Relaxed surfaces of VTaO4 (I41md)

Miller indices refer to the conventional cell with roughly a = 6.6 Å, c = 6.1 Å. A slab's termination, or an adsorbate's site, needn't be the most stable one. Unless it was free, the lattice is the bulk crystal's, which may come from another functional.

A (100) slab (24 O, 6 Ta and 6 V atoms, net moment 12 μB), relaxed in r2SCAN+U:
36
Lattice="6.0909 0 0 0 6.6136 0 0 0 24.1707" pbc="T T F"
O 1.519 0.004 6.307
O 4.543 0.003 6.251
Ta 3.06 0.004 7.339
O 6.021 2.072 7.327
O 6.014 4.555 7.343
V 6.061 0.005 7.421
O 3.087 2.067 7.365
O 3.082 4.546 7.352
V 1.484 3.31 7.562
Ta 4.598 3.311 7.701
O 4.517 0 8.847
O 1.514 0.001 8.864
O 1.5 3.306 9.462
O 4.611 3.306 9.561
O 0.023 1.352 10.83
O 2.994 1.353 10.829
Ta 0.153 3.303 10.83
V 3.03 3.299 10.83
O 0.025 5.259 10.831
O 2.993 5.253 10.829
Ta 1.599 6.607 10.83
V 4.545 6.612 10.829
O 4.61 3.306 12.099
O 1.501 3.305 12.198
O 1.516 0.002 12.797
O 4.517 6.612 12.813
Ta 4.598 3.311 13.959
V 1.485 3.308 14.098
V 6.063 0.005 14.239
Ta 3.062 0.004 14.319
O 3.088 2.066 14.295
O 6.022 2.07 14.333
O 3.083 4.544 14.309
O 6.016 4.555 14.316
O 1.52 0 15.354
O 4.542 0.003 15.409

A (100) slab with OH added as an adsorbate (1 H, 25 O, 6 Ta and 6 V atoms, net moment 11 μB), relaxed in r2SCAN+U with the first 12 atoms held:
38
Lattice="6.0909 0 0 0 6.6136 0 0 0 24.1707" pbc="T T F"
O 1.519 0.004 6.307
O 4.543 0.003 6.251
Ta 3.06 0.004 7.339
O 6.021 2.072 7.327
O 6.014 4.555 7.343
V 6.061 0.005 7.421
O 3.087 2.067 7.365
O 3.082 4.546 7.352
V 1.484 3.31 7.562
Ta 4.598 3.311 7.701
O 4.517 0 8.847
O 1.514 0.001 8.864
O 1.495 3.307 9.47
O 4.61 3.306 9.554
V 4.545 0 10.755
O 0.021 1.34 10.835
O 2.989 1.347 10.826
V 3.03 3.305 10.828
O 0.021 5.274 10.833
O 2.989 5.265 10.825
Ta 1.58 6.611 10.816
Ta 0.191 3.306 10.9
O 4.611 3.311 12.095
O 1.508 3.307 12.214
O 1.526 6.611 12.829
O 4.499 6.61 12.793
Ta 4.598 3.316 13.959
Ta 3.178 0.002 14.167
O 3.105 2.036 14.223
O 5.944 2.013 14.323
O 3.146 4.604 14.322
O 6.001 4.609 14.258
V 0.092 0.008 14.362
V 1.497 3.319 14.425
O 1.479 0.026 15.332
O 4.62 0.018 15.359
O 1.589 3.263 16.227
H 1.005 2.645 16.683

A (100) slab with O added as an adsorbate (25 O, 6 Ta and 6 V atoms, net moment 10 μB), relaxed in r2SCAN+U with the first 12 atoms held:
37
Lattice="6.0909 0 0 0 6.6136 0 0 0 24.1707" pbc="T T F"
O 1.519 0.004 6.307
O 4.543 0.003 6.251
Ta 3.06 0.004 7.339
O 6.021 2.072 7.327
O 6.014 4.555 7.343
V 6.061 0.005 7.421
O 3.087 2.067 7.365
O 3.082 4.546 7.352
V 1.484 3.31 7.562
Ta 4.598 3.311 7.701
O 4.517 0 8.847
O 1.514 0.001 8.864
O 1.491 3.301 9.469
O 4.61 3.308 9.553
V 4.55 0 10.788
O 2.985 1.344 10.832
V 3.029 3.295 10.819
O 0.035 5.271 10.849
O 2.998 5.27 10.829
Ta 1.584 6.602 10.786
O 0.02 1.331 10.852
Ta 0.199 3.3 10.918
O 4.611 3.314 12.109
O 1.533 3.304 12.193
O 1.541 6.607 12.827
O 4.496 6.611 12.838
Ta 4.59 3.312 13.968
Ta 3.011 0.006 14.182
O 3.106 2.041 14.328
O 5.985 2.041 14.315
O 3.094 4.583 14.335
O 5.985 4.584 14.326
V 6.018 6.611 14.36
V 1.487 3.312 14.694
O 1.447 0.026 15.309
O 4.595 0.003 15.355
O 1.502 3.301 16.255

A (100) slab with O added as an adsorbate (25 O, 6 Ta and 6 V atoms, net moment 10 μB), relaxed in r2SCAN+U with the first 12 atoms held:
37
Lattice="6.0909 0 0 0 6.6136 0 0 0 24.1707" pbc="T T F"
O 1.519 0.004 6.307
O 4.543 0.003 6.251
Ta 3.06 0.004 7.339
O 6.021 2.072 7.327
O 6.014 4.555 7.343
V 6.061 0.005 7.421
O 3.087 2.067 7.365
O 3.082 4.546 7.352
V 1.484 3.31 7.562
Ta 4.598 3.311 7.701
O 4.517 0 8.847
O 1.514 0.001 8.864
O 1.494 3.308 9.467
O 4.61 3.307 9.553
V 4.548 0 10.751
O 0.022 1.339 10.842
O 2.993 1.344 10.824
V 3.033 3.305 10.824
O 0.023 5.277 10.843
O 2.993 5.269 10.825
Ta 1.582 6.611 10.812
Ta 0.203 3.306 10.908
O 4.614 3.307 12.112
O 1.53 3.308 12.188
O 1.539 0.002 12.839
O 4.497 0.003 12.803
Ta 4.61 3.307 13.968
Ta 3.174 0 14.17
O 3.113 2.039 14.313
O 6.005 2.027 14.301
O 3.114 4.578 14.311
O 6.004 4.589 14.301
V 0.098 0.001 14.371
V 1.506 3.308 14.653
O 1.483 0.001 15.339
O 4.626 0.002 15.354
O 1.511 3.31 16.215

A (100) slab with O2H added as an adsorbate (1 H, 26 O, 6 Ta and 6 V atoms, net moment 11 μB), relaxed in r2SCAN+U with the first 12 atoms held:
39
Lattice="6.0909 0 0 0 6.6136 0 0 0 24.1707" pbc="T T F"
O 1.519 0.004 6.307
O 4.543 0.003 6.251
Ta 3.06 0.004 7.339
O 6.021 2.072 7.327
O 6.014 4.555 7.343
V 6.061 0.005 7.421
O 3.087 2.067 7.365
O 3.082 4.546 7.352
V 1.484 3.31 7.562
Ta 4.598 3.311 7.701
O 4.517 0 8.847
O 1.514 0.001 8.864
O 1.496 3.3 9.475
O 4.612 3.307 9.553
O 0.014 1.331 10.838
O 2.982 1.348 10.829
V 3.028 3.295 10.833
O 0.033 5.267 10.835
O 2.997 5.266 10.822
Ta 1.579 6.601 10.81
V 4.545 6.611 10.755
Ta 0.196 3.298 10.912
O 4.606 3.319 12.086
O 1.501 3.299 12.237
O 1.54 6.6 12.826
O 4.502 6.609 12.789
Ta 4.614 3.265 13.95
O 5.997 1.974 14.166
O 3.124 4.581 14.22
Ta 3.17 6.595 14.16
O 3.156 2.016 14.341
V 0.078 6.599 14.336
O 5.949 4.58 14.355
V 1.507 3.319 14.495
O 1.476 6.61 15.315
O 4.631 6.6 15.347
O 1.181 2.723 16.28
O 1.758 4.035 16.419
H 1.004 4.609 16.644

A (100) slab with O2H added as an adsorbate (1 H, 26 O, 6 Ta and 6 V atoms, net moment 11 μB), relaxed in r2SCAN+U with the first 12 atoms held:
39
Lattice="6.0909 0 0 0 6.6136 0 0 0 24.1707" pbc="T T F"
O 1.519 0.004 6.307
O 4.543 0.003 6.251
Ta 3.06 0.004 7.339
O 6.021 2.072 7.327
O 6.014 4.555 7.343
V 6.061 0.005 7.421
O 3.087 2.067 7.365
O 3.082 4.546 7.352
V 1.484 3.31 7.562
Ta 4.598 3.311 7.701
O 4.517 0 8.847
O 1.514 0.001 8.864
O 1.506 3.309 9.481
O 4.595 3.31 9.558
V 4.562 0.002 10.745
Ta 1.582 0 10.804
O 0.028 1.34 10.798
O 2.996 1.345 10.846
O 0.026 5.274 10.808
O 2.998 5.27 10.847
Ta 0.156 3.306 10.892
V 3.039 3.307 10.876
O 1.463 3.305 12.221
O 4.65 3.29 12.152
O 1.487 0.007 12.812
O 4.596 0.013 12.77
O 3.106 4.61 13.969
O 3.12 1.981 14.078
Ta 4.63 3.288 14.068
Ta 3.194 6.595 14.05
V 1.61 3.298 14.302
O 6.041 2.01 14.354
O 6.021 4.58 14.352
V 0.11 6.596 14.371
O 1.518 6.587 15.306
O 4.578 6.562 15.327
O 2.146 3.435 16.083
O 3.64 3.384 16.169
H 3.799 4.204 16.663

A (100) slab with OH added as an adsorbate (1 H, 25 O, 6 Ta and 6 V atoms, net moment 11 μB), relaxed in r2SCAN+U with the first 12 atoms held:
38
Lattice="6.0909 0 0 0 6.6136 0 0 0 24.1707" pbc="T T F"
O 1.519 0.004 6.307
O 4.543 0.003 6.251
Ta 3.06 0.004 7.339
O 6.021 2.072 7.327
O 6.014 4.555 7.343
V 6.061 0.005 7.421
O 3.087 2.067 7.365
O 3.082 4.546 7.352
V 1.484 3.31 7.562
Ta 4.598 3.311 7.701
O 4.517 0 8.847
O 1.514 0.001 8.864
O 1.459 3.302 9.487
O 4.605 3.302 9.558
V 4.558 6.61 10.747
O 0.04 1.334 10.842
O 2.998 1.338 10.837
O 0.03 5.276 10.824
O 3.004 5.262 10.822
Ta 1.594 6.6 10.795
Ta 0.047 3.301 10.927
V 3.042 3.298 10.859
O 1.521 3.341 12.163
O 4.623 3.298 12.186
O 1.548 6.587 12.82
O 4.549 6.592 12.77
V 1.558 3.32 14.013
Ta 3.231 0.022 14.114
O 3.078 2.015 14.143
O 0.051 2.025 14.184
V 0.178 0.021 14.319
Ta 4.665 3.32 14.322
O 3.091 4.597 14.256
O 6.084 4.625 14.269
O 1.516 0.026 15.336
O 4.65 0.067 15.329
O 4.566 3.1 16.198
H 4.548 2.271 16.685

A (100) slab with O added as an adsorbate (25 O, 6 Ta and 6 V atoms, net moment 10 μB), relaxed in r2SCAN+U with the first 12 atoms held:
37
Lattice="6.0909 0 0 0 6.6136 0 0 0 24.1707" pbc="T T F"
O 1.519 0.004 6.307
O 4.543 0.003 6.251
Ta 3.06 0.004 7.339
O 6.021 2.072 7.327
O 6.014 4.555 7.343
V 6.061 0.005 7.421
O 3.087 2.067 7.365
O 3.082 4.546 7.352
V 1.484 3.31 7.562
Ta 4.598 3.311 7.701
O 4.517 0 8.847
O 1.514 0.001 8.864
O 1.454 3.308 9.47
O 4.605 3.307 9.544
V 4.553 0 10.771
O 0.04 1.336 10.842
O 2.996 1.341 10.819
V 3.017 3.306 10.819
O 0.038 5.28 10.843
O 2.993 5.271 10.818
Ta 1.59 6.613 10.815
Ta 6.069 3.307 10.97
O 4.574 3.307 12.093
O 1.526 3.307 12.185
O 1.55 0.001 12.832
O 4.51 0 12.763
V 1.54 3.307 13.968
Ta 3.227 0.001 14.152
O 0.103 2.043 14.263
O 3.038 2.032 14.259
O 0.103 4.572 14.263
O 3.038 4.582 14.26
V 0.201 0.001 14.357
Ta 4.639 3.308 14.632
O 4.686 0.001 15.311
O 1.539 0 15.357
O 4.604 3.307 16.338

A (100) slab with O2H added as an adsorbate (1 H, 26 O, 6 Ta and 6 V atoms, net moment 11 μB), relaxed in r2SCAN+U with the first 12 atoms held:
39
Lattice="6.0909 0 0 0 6.6136 0 0 0 24.1707" pbc="T T F"
O 1.519 0.004 6.307
O 4.543 0.003 6.251
Ta 3.06 0.004 7.339
O 6.021 2.072 7.327
O 6.014 4.555 7.343
V 6.061 0.005 7.421
O 3.087 2.067 7.365
O 3.082 4.546 7.352
V 1.484 3.31 7.562
Ta 4.598 3.311 7.701
O 4.517 0 8.847
O 1.514 0.001 8.864
O 1.453 3.284 9.488
O 4.623 3.293 9.558
V 4.542 6.6 10.748
O 2.985 1.33 10.827
V 3.044 3.276 10.849
O 3.003 5.249 10.788
O 0.029 5.259 10.833
Ta 1.591 6.578 10.796
O 0.024 1.317 10.866
Ta 0.111 3.285 10.939
O 1.551 3.315 12.197
O 4.591 3.303 12.15
O 1.571 6.539 12.807
O 4.469 6.566 12.776
O 6.075 1.947 13.94
V 1.449 3.277 14.131
O 6.008 4.628 14.079
Ta 4.625 3.253 14.172
V 0.149 6.573 14.226
Ta 3.208 6.571 14.183
O 3.081 1.994 14.302
O 3.037 4.53 14.359
O 1.446 0.054 15.316
O 4.662 6.592 15.322
O 5.254 3.091 16.083
O 0.614 3.078 16.163
H 0.759 2.188 16.532

A (100) slab with O2H added as an adsorbate (1 H, 26 O, 6 Ta and 6 V atoms, net moment 11 μB), relaxed in r2SCAN+U with the first 12 atoms held:
39
Lattice="6.0909 0 0 0 6.6136 0 0 0 24.1707" pbc="T T F"
O 1.519 0.004 6.307
O 4.543 0.003 6.251
Ta 3.06 0.004 7.339
O 6.021 2.072 7.327
O 6.014 4.555 7.343
V 6.061 0.005 7.421
O 3.087 2.067 7.365
O 3.082 4.546 7.352
V 1.484 3.31 7.562
Ta 4.598 3.311 7.701
O 4.517 0 8.847
O 1.514 0.001 8.864
O 1.453 3.306 9.489
O 4.622 3.312 9.558
V 4.542 0.003 10.749
O 0.02 1.335 10.849
O 2.986 1.347 10.799
V 3.041 3.29 10.848
O 3 5.265 10.816
Ta 1.591 6.597 10.796
Ta 0.109 3.299 10.938
O 0.031 5.273 10.852
O 1.551 3.296 12.199
O 4.589 3.298 12.151
O 1.568 0.013 12.807
O 4.468 0.028 12.775
O 6.025 4.659 13.977
O 6.052 1.983 14.069
V 1.435 3.326 14.129
Ta 3.203 0.003 14.182
Ta 4.612 3.301 14.171
V 0.143 6.611 14.233
O 3.06 2.044 14.344
O 3.05 4.584 14.323
O 1.445 6.602 15.314
O 4.66 6.595 15.32
O 5.224 3.411 16.092
O 0.583 3.412 16.178
H 0.731 4.217 16.698

A (100) slab with O2H added as an adsorbate (1 H, 26 O, 6 Ta and 6 V atoms, net moment 11 μB), relaxed in r2SCAN+U with the first 12 atoms held:
39
Lattice="6.0909 0 0 0 6.6136 0 0 0 24.1707" pbc="T T F"
O 1.519 0.004 6.307
O 4.543 0.003 6.251
Ta 3.06 0.004 7.339
O 6.021 2.072 7.327
O 6.014 4.555 7.343
V 6.061 0.005 7.421
O 3.087 2.067 7.365
O 3.082 4.546 7.352
V 1.484 3.31 7.562
Ta 4.598 3.311 7.701
O 4.517 0 8.847
O 1.514 0.001 8.864
O 1.457 3.315 9.49
O 4.603 3.321 9.561
V 4.563 0.009 10.746
O 0.029 1.34 10.812
O 3.001 1.348 10.81
O 0.044 5.281 10.844
Ta 1.595 6.607 10.789
Ta 0.04 3.304 10.937
V 3.042 3.295 10.864
O 3.009 5.275 10.85
O 1.523 3.272 12.153
O 4.627 3.296 12.215
O 1.549 0.055 12.809
O 4.584 0.071 12.771
V 1.569 3.362 14.004
Ta 3.227 0.054 14.079
O 3.077 2.042 14.14
O 0.068 4.655 14.086
O 3.095 4.655 14.142
V 0.176 0.012 14.302
O 0.005 2.066 14.328
Ta 4.668 3.347 14.343
O 1.513 0.029 15.317
O 4.635 6.562 15.334
O 3.996 3.071 16.184
O 5.041 4.066 16.371
H 4.602 4.955 16.376

A (100) slab with O2H added as an adsorbate (1 H, 26 O, 6 Ta and 6 V atoms, net moment 11 μB), relaxed in r2SCAN+U with the first 12 atoms held:
39
Lattice="6.0909 0 0 0 6.6136 0 0 0 24.1707" pbc="T T F"
O 1.519 0.004 6.307
O 4.543 0.003 6.251
Ta 3.06 0.004 7.339
O 6.021 2.072 7.327
O 6.014 4.555 7.343
V 6.061 0.005 7.421
O 3.087 2.067 7.365
O 3.082 4.546 7.352
V 1.484 3.31 7.562
Ta 4.598 3.311 7.701
O 4.517 0 8.847
O 1.514 0.001 8.864
O 1.487 3.308 9.489
O 4.594 3.305 9.56
V 4.569 0.001 10.741
Ta 1.59 0.001 10.801
O 0.033 1.341 10.801
O 3.001 1.345 10.846
O 0.035 5.276 10.802
O 3.002 5.271 10.844
Ta 0.101 3.308 10.901
V 3.042 3.309 10.887
O 1.467 3.3 12.21
O 4.644 3.319 12.177
O 4.626 0.002 12.751
O 1.503 6.607 12.809
Ta 3.236 0.005 14.032
O 3.102 2.01 13.964
O 3.125 4.644 14.033
V 1.627 3.322 14.13
Ta 4.665 3.31 14.189
O 6.086 2.027 14.328
V 0.159 0.014 14.36
O 0.04 4.587 14.355
O 4.624 0.022 15.297
O 1.56 0.056 15.315
O 3.941 3.217 16.073
O 2.492 3.224 16.157
H 2.339 2.401 16.65

A (100) slab (24 O, 6 Ta and 6 V atoms, net moment 12 μB), relaxed in r2SCAN+U with the first 12 atoms held:
36
Lattice="6.0909 0 0 0 6.6136 0 0 0 24.1707" pbc="T T F"
O 1.519 0.004 6.307
O 4.543 0.003 6.251
Ta 3.06 0.004 7.339
O 6.021 2.072 7.327
O 6.014 4.555 7.343
V 6.061 0.005 7.421
O 3.087 2.067 7.365
O 3.082 4.546 7.352
V 1.484 3.31 7.562
Ta 4.598 3.311 7.701
O 4.517 0 8.847
O 1.514 0.001 8.864
O 1.488 3.307 9.46
O 4.609 3.307 9.557
V 4.548 0 10.767
O 0.025 1.339 10.838
O 2.993 1.347 10.822
V 3.033 3.306 10.824
O 0.026 5.275 10.838
O 2.993 5.266 10.821
Ta 1.587 6.613 10.827
Ta 0.172 3.307 10.873
O 4.619 3.308 12.112
O 1.522 3.307 12.173
O 1.553 0 12.846
O 4.501 6.613 12.804
Ta 4.636 3.306 13.981
V 1.534 3.307 14.185
Ta 3.215 6.613 14.209
O 5.991 1.999 14.332
O 5.991 4.614 14.333
V 0.13 -0.001 14.391
O 3.166 2.023 14.372
O 3.166 4.59 14.374
O 1.52 0 15.37
O 4.656 0 15.395
